Relaxed structures: amorphous Hf61Nb34Si5 oxide

A learned potential made each cell by melting and quenching, and DFT then relaxed it at 0 K.

A cell of the glass, with its volume free (Hf19Nb10O67Si2), relaxed in r2SCAN+rVV10:
98
Lattice="11.2612 0 0 0 11.2612 0 0 0 11.2612" pbc="T T T"
O 3.063 5.888 0.006
O 9.003 5.978 0.043
Nb 10.243 7.494 0.198
O 1.826 0.28 0.288
O 10.821 2.01 0.596
O 8.152 8.253 0.79
Hf 11.084 0.107 0.939
O 4.72 9.959 1.015
O 5.268 6.31 1.223
O 9.309 10.429 1.24
Hf 7.332 6.317 1.28
O 2.564 8.093 1.254
Hf 2.65 10.137 1.492
O 10.372 7.805 1.953
Hf 3.455 6.483 2.119
O 2.336 4.799 2.213
O 0.808 10.138 2.418
Hf 8.661 9.106 2.696
O 7.395 5.097 2.81
O 10.928 0.969 2.889
O 7.093 10.234 2.951
O 8.595 2.681 3.139
O 3.475 10.872 3.079
O 7.589 7.457 3.175
O 4.487 8.01 3.189
Hf 5.186 9.868 3.161
O 0.156 3.737 3.433
Nb 10.062 2.484 3.981
Nb 1.885 4.303 3.993
O 3.313 5.956 4.131
Si 7.419 6.081 4.114
Nb 11.252 10.767 4.115
O 9.911 9.453 4.292
O 2.598 2.709 4.606
O 6.058 6.251 4.95
O 8.647 5.887 5.124
O 10.015 0.696 5.151
Hf 4.42 7.323 5.159
O 5.044 9.482 5.206
O 1.431 11.032 5.191
O 1.223 5.219 5.503
O 4.613 1.134 5.567
O 9.886 3.357 5.708
O 7.192 10.984 5.888
Hf 2.575 1.229 6.043
O 2.602 7.712 6.275
Nb 5.419 11.011 6.454
O 0.803 2.073 6.605
O 4.849 4.033 6.705
Hf 8.998 10.987 6.71
Hf 8.945 6.418 6.991
O 7.976 8.205 6.973
O 3.319 10.715 6.955
Hf 1.288 6.357 7.109
O 10.758 7.038 7.199
O 4.904 7.626 7.16
Nb 10.689 3.023 7.36
O 10.605 9.972 7.379
O 9.091 1.594 7.563
Hf 3.372 8.94 7.771
O 5.899 1.192 7.904
O 3.138 2.014 7.998
O 9.375 4.553 7.97
Nb 4.997 3.006 8.069
O 0.742 4.456 8.055
O 5.355 9.87 8.17
Hf 6.533 7.978 8.301
O 1.432 8.515 8.584
O 8.213 10.704 8.586
O 7.669 6.276 8.671
O 6.837 3.362 8.818
O 2.289 6.228 8.933
O 1.399 11.154 8.943
Hf 7.618 1.395 9.018
Nb 0.031 9.828 9.077
O 11.181 2.104 9.152
O 5.195 6.772 9.527
O 4.319 3.959 9.61
Hf 8.36 4.652 9.723
Nb 2.392 1.321 9.757
O 9.686 8.551 9.84
O 3.575 9.051 9.897
Hf 1.291 4.733 9.981
O 6.697 8.918 10.11
O 4.094 0.759 10.158
O 8.764 2.579 10.26
O 10.273 11.047 10.266
O 10.591 4.242 10.414
Hf 5.216 10.312 10.366
Si 10.393 2.627 10.471
O 2.052 2.972 10.549
Hf 2.124 7.706 10.484
O 6.94 0.236 10.626
Nb 4.879 5.441 10.62
Hf 8.386 9.971 10.656
O 0.485 6.431 10.901
O 6.719 4.932 11.045
O 0.601 9.035 11.015

A cell of the glass, with its volume free (Hf19Nb12O70Si), relaxed in r2SCAN+rVV10:
102
Lattice="11.1897 0 0 0 11.1897 0 0 0 11.1897" pbc="T T T"
Nb 8.759 4.698 0.023
O 7.348 0.656 0.5
Hf 6.23 2.557 0.488
O 1.046 8.825 0.618
O 8.763 6.55 0.688
O 8.086 9.119 0.669
O 7.075 4.544 0.834
O 4.596 1.384 1.224
Nb 1.526 7.013 1.237
O 6.208 7.071 1.258
O 9.843 4.064 1.373
Si 7.768 7.642 1.354
Nb 4.415 10.774 1.39
O 4.684 4.883 1.578
Nb 10.848 2.183 1.706
O 3.26 6.968 1.703
O 9.35 1.161 1.835
Nb 8.203 10.701 1.773
O 0.89 0.876 2.1
O 0.502 5.715 2.135
O 6.114 10.225 2.12
Hf 0.805 10.087 2.294
O 2.937 10.264 2.436
O 6.686 2.548 2.5
O 9.997 9.966 2.524
Hf 4.908 6.36 2.923
O 7.96 7.977 2.944
O 1.222 8.069 2.936
O 4.614 8.52 3.318
O 0.011 3.147 3.405
Nb 10.697 4.91 3.518
O 7.926 10.674 3.672
O 8.87 5.208 3.819
Hf 6.42 9.104 3.935
Hf 2.745 8.471 4.15
Nb 6.104 2.897 4.153
O 5.525 4.677 4.181
O 0.865 10.029 4.341
O 4.725 1.693 4.379
O 6.267 6.958 4.434
O 3.614 6.561 4.533
O 10.018 7.764 4.645
Hf 9.602 9.84 4.683
Hf 8.254 6.689 5.021
O 10.395 0.576 5.132
O 0.259 5.602 5.06
O 7.534 2.23 5.207
O 5.911 10.435 5.408
O 7.829 8.69 5.458
O 3.221 9.944 5.54
Hf 4.319 0.423 5.869
O 9.931 3.309 6.045
Hf 4.969 5.974 6.032
O 1.903 7.951 5.988
O 2.419 1.253 6.106
Nb 9.057 1.615 6.169
Hf 1.059 10.959 6.181
Hf 0.017 7.374 6.264
O 1.494 3.749 6.377
O 8.506 10.796 6.448
O 10.665 9.365 6.53
O 4.496 4.132 6.56
O 7.034 5.838 6.693
O 9.525 6.149 6.751
O 5.354 8.034 6.765
Nb 11.152 4.352 7.129
Hf 6.731 9.551 7.098
Hf 3.101 2.978 7.329
Hf 3.417 8.636 7.316
O 4.673 1.584 7.437
O 3.517 6.502 7.439
O 10.956 0.554 7.636
O 0.741 6.113 7.811
O 4.758 10.269 7.829
O 8.403 1.888 7.872
O 1.949 10.126 7.88
O 8.18 8.199 8.053
Hf 9.592 10.144 8.242
Nb 8.013 6.344 8.298
O 11.147 3.263 8.564
O 7.524 10.5 8.743
O 2.685 4.281 8.844
O 2.534 1.666 8.943
Nb 2.44 6.061 9.036
O 2.759 8.14 9.149
O 10.733 8.809 9.128
Hf 4.193 0.518 9.19
O 9.232 5.292 9.357
Hf 0.479 1.411 9.464
Hf 7.881 1.087 9.649
O 6.735 6.146 9.637
O 9.759 0.334 9.811
Hf 1.278 9.309 9.803
O 5.814 1.359 9.892
O 3.956 6.231 10.244
O 5.197 3.778 10.419
O 1.29 11.12 10.487
O 8.082 2.921 10.556
O 1.299 6.431 10.615
O 4.099 10.352 10.802
O 0.165 2.451 11.139
Nb 5.379 5.473 11.1

A cell of the glass, with its volume free (Hf19Nb10O67Si2), relaxed in r2SCAN+rVV10:
98
Lattice="10.7783 0 0 0 10.7783 0 0 0 10.7783" pbc="T T T"
O 10.331 10.48 0.044
O 8.029 1.112 0.063
Hf 3.593 0.114 0.306
O 7.243 5.101 0.279
O 0.559 2.322 0.425
O 5.398 0.873 0.59
O 3.283 2.353 0.563
O 1.844 8.85 0.579
Hf 10.322 8.397 0.745
O 5.882 7.493 1.308
O 5.966 3.101 1.417
Nb 5.857 5.612 1.374
O 1.659 4.319 1.644
O 2.265 0.456 1.816
O 8.488 2.791 1.756
O 9.249 7.023 1.788
O 4.244 9.533 1.794
O 6.904 9.93 1.786
Hf 7.015 1.15 1.911
O 3.875 5.635 1.865
Si 5.732 8.894 2.172
Nb 2.131 2.488 2.299
O 0.928 6.866 2.295
O 10.74 9.455 2.419
Hf 2.061 9.371 2.612
Nb 2.466 5.845 3.008
O 9.93 4.614 3.106
O 6.408 5.279 3.055
O 0.625 1.967 3.183
O 8.621 0.733 3.273
O 3.692 1.957 3.313
Hf 9.545 2.692 3.434
Nb 9.948 6.434 3.386
O 3.065 7.769 3.374
O 6.058 1.048 3.822
O 2.363 3.971 3.845
O 5.915 8.508 3.768
O 9.311 8.206 4.196
Hf 9.975 10.113 4.243
O 1.254 10.209 4.33
O 7.998 3.105 4.649
O 3.804 5.845 4.616
O 0.796 6.089 4.713
O 3.761 10.132 4.664
Nb 4.368 1.074 4.816
O 8.497 6.083 4.822
Hf 4.386 7.786 5.027
Hf 6.908 4.836 5.064
Hf 7.569 1.077 5.261
O 9.806 1.321 5.326
O 5.352 3.384 5.317
Hf 7.64 7.968 5.402
O 8.03 9.974 5.373
Hf 3.488 4.096 5.526
O 6.056 6.664 5.613
O 2.959 2.096 5.878
O 2.714 8.043 6.056
Si 0.686 5.522 6.246
O 10.628 9.373 6.188
Hf 1.909 9.741 6.208
O 5.667 0.983 6.428
O 10.583 4.141 6.371
O 5.368 8.939 6.686
O 2.193 5.109 6.803
Hf 9.922 2.404 7.05
O 7.082 4.463 7.029
O 7.942 1.88 7.115
O 3.314 0.047 7.243
O 0.107 6.687 7.201
O 8.455 7.985 7.245
Hf 6.161 2.86 7.511
O 4.16 3.66 7.609
O 0.77 1.389 7.686
Nb 10.198 8.375 7.794
Hf 2.768 1.946 7.995
Nb 4.974 10.127 7.994
O 1.377 9.166 8.116
O 3.679 7.072 8.515
O 9.528 10.327 8.47
Hf 3.312 5.209 8.762
O 6.646 10.344 8.826
O 4.538 1.492 9.012
O 9.688 2.415 9.131
O 1.948 3.524 9.056
O 6.67 2.986 9.462
Hf 2.23 8.054 9.523
O 3.966 9.489 9.534
O 0.023 7.838 9.622
O 2.101 0.699 9.669
Nb 0.254 1.076 9.817
Nb 8.249 10.311 9.834
O 1.893 6.01 10.011
O 4.578 4.644 10.292
O 9.807 4.734 10.453
Nb 5.031 2.788 10.644
Hf 8.352 3.437 10.64
Hf 0.887 4.337 10.589
O 8.462 8.712 10.65

A cell of the glass, with its volume free (Hf19Nb10O67Si2), relaxed in r2SCAN+rVV10:
98
Lattice="10.6556 0 0 0 10.6556 0 0 0 10.6556" pbc="T T T"
Hf 7.088 0.48 0.048
O 6.743 6.399 0.32
Hf 7.233 4.332 0.417
O 0.421 0.27 0.545
Hf 9.909 9.15 0.626
O 1.153 8.191 0.973
O 8.992 3.237 1.168
O 0.298 5.146 1.378
O 1.098 2.656 1.477
O 8.418 0.135 1.556
O 5.659 0.972 1.629
O 5.67 3.821 1.621
O 3.782 8.276 1.6
O 6.309 8.541 1.571
O 2.959 5.968 1.904
O 8.965 8.003 2.034
Nb 4.91 9.844 2.026
O 7.895 5.164 2.169
O 3.449 2.732 2.449
Hf 2.007 4.237 2.44
O 2.994 10.466 2.388
Hf 1.155 0.895 2.536
Hf 7.171 7.017 2.643
Nb 5.269 2.53 2.814
Nb 9.565 4.376 2.776
Hf 2.087 8.582 2.864
O 0.28 9.683 2.878
Si 8.575 0.778 3.076
O 9.977 1.555 3.056
O 5.434 6.272 3.117
Si 3.872 6.186 3.305
O 7.328 1.758 3.519
O 5.552 9.846 3.722
O 9.341 6.082 3.839
O 0.666 4.447 3.868
O 0.84 7.471 3.974
Hf 9.607 8.262 3.955
O 3.387 4.79 4.051
O 8.587 10.151 4.098
O 3.305 7.428 4.155
O 5.904 3.687 4.331
O 1.739 1.386 4.395
O 9.078 3.587 4.414
O 7.487 7.972 4.443
O 4.439 1.676 4.615
O 2.364 9.58 4.859
Nb 3.064 0.622 5.431
Hf 6.895 9.759 5.397
Hf 7.486 2.906 5.45
Hf 4.214 3.712 5.6
Hf 10.296 5.331 5.672
O 9.986 7.492 5.91
Hf 1.729 7.797 5.855
O 7.676 0.936 5.987
O 8.128 4.884 6.263
O 1.58 5.874 6.32
O 5.129 10.267 6.347
O 2.794 2.505 6.432
O 5.751 2.978 6.7
O 0.134 3.609 6.706
O 4.543 5.331 6.725
O 8.285 9.458 7.034
O 10.481 0.853 7.215
O 3.304 7.752 7.158
O 2.753 0.069 7.291
O 0.835 8.71 7.441
Nb 8.759 0.67 7.739
O 8.051 2.62 7.651
Nb 1.449 3.041 7.834
O 9.91 5.908 7.88
Hf 9.56 8.061 7.927
Nb 3.414 6.11 7.99
Nb 7.969 5.271 8.101
O 2.723 4.265 8.339
Hf 4.59 10.227 8.303
O 7.625 7.059 8.382
O 5.658 8.534 8.441
Nb 6.091 2.468 8.51
O 6.674 0.524 8.594
Hf 1.244 10.308 8.641
O 4.473 1.64 8.778
O 6.396 4.45 8.956
O 9.987 9.769 9.086
O 1.339 1.611 9.153
O 1.773 6.437 9.389
O 0.359 3.762 9.452
O 2.86 9.393 9.521
O 4.329 6.69 9.581
O 8.892 1.242 9.689
O 8.763 4.88 9.839
O 9.856 7.503 9.983
Hf 0.019 5.683 10.067
Nb 6.408 8.055 10.076
O 7.888 9.186 10.24
O 6.724 2.443 10.385
O 5.354 9.908 10.499
Hf 10.44 2.199 10.619
Hf 2.824 7.694 10.588

A cell of the glass, with its volume free (Hf19Nb12O70Si), relaxed in r2SCAN+rVV10:
102
Lattice="10.8293 0 0 0 10.8293 0 0 0 10.8293" pbc="T T T"
O 5.888 0.515 0.246
O 10.806 7.118 0.294
Hf 4.028 10.299 0.262
O 2.136 9.42 0.425
Hf 7.903 0.013 0.479
Nb 6.351 7.625 0.57
O 6.278 2.957 0.703
O 3.69 1.746 1.049
Hf 9.96 2.968 0.99
O 3.313 4.621 1.029
Nb 0.401 10.301 1.004
Hf 1.839 7.4 1.263
O 0.93 1.15 1.446
O 6.172 5.816 1.449
Hf 2.135 3.042 1.481
O 8.696 4.5 1.666
O 0.448 4.232 1.89
O 3.679 7.027 2.011
O 9.449 10.403 1.968
Nb 5.322 1.829 2.085
O 6.317 8.522 2.107
O 4.56 10.536 2.195
O 7.121 0.773 2.307
O 0.686 8.983 2.369
O 9.216 7.17 2.546
O 9.643 2.167 2.758
O 4.93 3.597 2.801
Nb 4.68 5.547 2.779
Nb 9.852 5.464 2.873
O 1.012 6.442 2.882
O 2.13 2.793 3.495
Hf 9.711 8.895 3.51
Hf 5.889 9.974 3.663
Hf 8.601 0.926 3.783
O 7.888 9.61 3.76
O 5.245 1.31 3.973
O 5.938 6.214 3.956
O 3.345 5.478 4.231
O 8.461 5.238 4.272
O 7.764 2.62 4.556
O 10.791 4.723 4.563
O 4.955 8.699 4.747
O 10.036 10.643 4.771
Hf 1.356 6.242 4.903
O 10.682 7.745 4.865
Nb 1.744 2.83 5.273
O 6.84 0.212 5.464
Hf 5.987 2.276 5.638
O 10.655 2.324 5.563
Nb 7.067 6.133 5.58
Hf 9.125 3.76 5.653
O 5.836 4.277 5.66
O 1.869 1.004 5.84
O 8.282 7.656 5.795
O 3.768 2.81 5.971
O 1.938 4.588 6.092
Hf 4.035 5.038 6.152
O 2.833 7.011 6.22
O 3.825 10.354 6.508
Hf 0.002 0.506 6.601
O 5.486 6.637 6.582
Hf 4.406 8.491 6.606
O 0.716 9.328 6.641
O 7.955 5.033 6.737
Nb 9.923 8.007 6.764
O 7.934 2.017 6.883
O 0.305 6.52 6.86
O 9.062 9.969 7.207
Nb 7.272 10.677 7.297
Hf 3.346 1.117 7.46
O 5.451 1.528 7.523
O 9.891 3.803 7.618
O 6.152 9.28 7.552
O 1.914 2.682 7.75
O 3.562 5.446 8.133
Si 1.514 9.361 8.11
Hf 1.888 6.626 8.195
O 2.904 8.534 8.218
O 1.596 0.096 8.316
O 10.321 1.47 8.32
O 9.023 7.362 8.346
Nb 0.564 3.354 8.744
Hf 8.584 2.444 8.761
O 0.5 8.255 8.805
O 7.378 0.67 9.1
O 6.847 3.479 9.145
O 0.992 5.1 9.071
O 3.949 0.592 9.395
Hf 5.535 1.973 9.644
O 4.056 3.354 9.576
Nb 3.926 5.159 10.043
O 5.634 5.831 9.979
O 9.196 3.925 10.111
Nb 9.465 7.86 10.108
O 2.618 6.657 10.257
O 10.048 9.792 10.405
O 0.918 2.875 10.585
O 4.968 8.613 10.586
O 8.074 6.583 10.71
O 7.763 8.919 10.674
O 9.019 1.507 10.753
Hf 7.326 4.64 10.824

A cell of the glass, with its volume free (Hf20Nb10O69Si2), relaxed in r2SCAN+rVV10:
101
Lattice="10.9149 0 0 0 10.9149 0 0 0 10.9149" pbc="T T T"
O 5.914 2.761 0.047
O 6.986 5.346 0.156
O 5.066 8.806 0.32
O 1.908 8.963 0.29
O 2.844 3.604 0.481
Hf 0.074 8.714 1.008
O 9.632 3.541 1.067
Nb 0.718 3.88 1.12
O 4.65 5.7 1.057
Hf 5.991 1.254 1.391
O 7.537 2.598 1.895
Nb 6.711 6.031 1.9
O 4.424 0.109 2.109
Nb 5.104 9.214 2.094
Nb 3.942 4.228 2.178
O 1.989 4.895 2.215
O 6.936 10.504 2.288
O 4.609 2.506 2.444
O 8.46 5.895 2.366
O 0.632 10.135 2.379
O 0.826 7.525 2.532
O 6.338 7.767 2.499
O 9.352 8.455 2.526
O 1.05 2.449 2.681
O 3.447 8.362 2.659
Nb 9.114 3.062 2.937
O 10.585 4.576 2.955
O 5.93 4.814 3.099
O 9.461 1.233 3.2
Hf 10.085 6.595 3.401
Nb 1.848 8.976 3.393
Hf 8.417 9.894 3.633
O 3.545 4.704 3.913
Hf 0.517 0.945 3.998
O 2.262 10.791 3.952
Hf 1.474 4.098 4.051
O 8.163 3.926 4.229
O 4.97 9.691 4.201
Hf 4.108 0.672 4.3
O 0.86 5.971 4.634
O 10.194 10.26 4.639
O 5.814 1.546 4.808
O 2.94 2.426 4.79
O 7.421 8.822 4.924
O 0.112 2.843 4.984
O 9.335 6.86 5.118
O 1.528 8.367 5.149
Hf 6.445 4.585 5.204
O 6.29 6.594 5.288
O 8.044 0.483 5.572
Hf 5.405 8.351 5.598
Nb 1.951 6.692 6.048
O 3.715 7.176 6.037
Si 6.79 1.382 6.08
Si 3.37 3.344 6.092
O 2.169 4.516 6.109
O 0.788 0.765 6.193
O 4.842 3.905 6.212
O 3.703 10.891 6.164
O 7.282 2.921 6.317
Hf 9.768 0.056 6.535
Hf 8.102 7.392 6.497
O 7.632 5.291 6.8
Hf 0.565 2.893 7.019
O 9.223 9.081 6.971
O 10.249 4.622 7.117
O 9.577 2.161 7.295
O 2.74 2.434 7.298
O 6.294 8.601 7.333
O 6.141 0.896 7.483
Nb 8.534 3.808 7.607
Hf 2.514 0.141 7.71
O 1.268 6.896 7.766
O 9.223 6.956 8.214
O 1.102 9.664 8.313
O 9.601 10.912 8.546
O 0.956 1.468 8.633
O 1.188 4.122 8.649
O 3.714 9.396 8.68
O 7.182 3.132 8.877
Hf 10.74 5.72 8.959
Hf 9.507 8.871 8.992
O 4.314 3.885 9.147
O 3.573 1.18 9.241
Hf 5.518 1.866 9.151
O 5.512 6.968 9.297
Hf 5.799 9.128 9.326
O 9.179 4.44 9.404
Hf 2.143 8.331 9.39
Hf 2.429 2.845 9.557
O 7.719 8.924 9.733
O 2.917 6.405 9.792
Nb 10.41 0.945 10.006
Nb 4.532 5.625 10.01
O 10.857 7.673 10.059
O 5.938 0.276 10.332
O 8.861 1.711 10.415
Hf 7.887 3.533 10.799
O 0.762 2.255 10.876
O 0.409 5.259 10.892
O 10.172 10.197 10.853
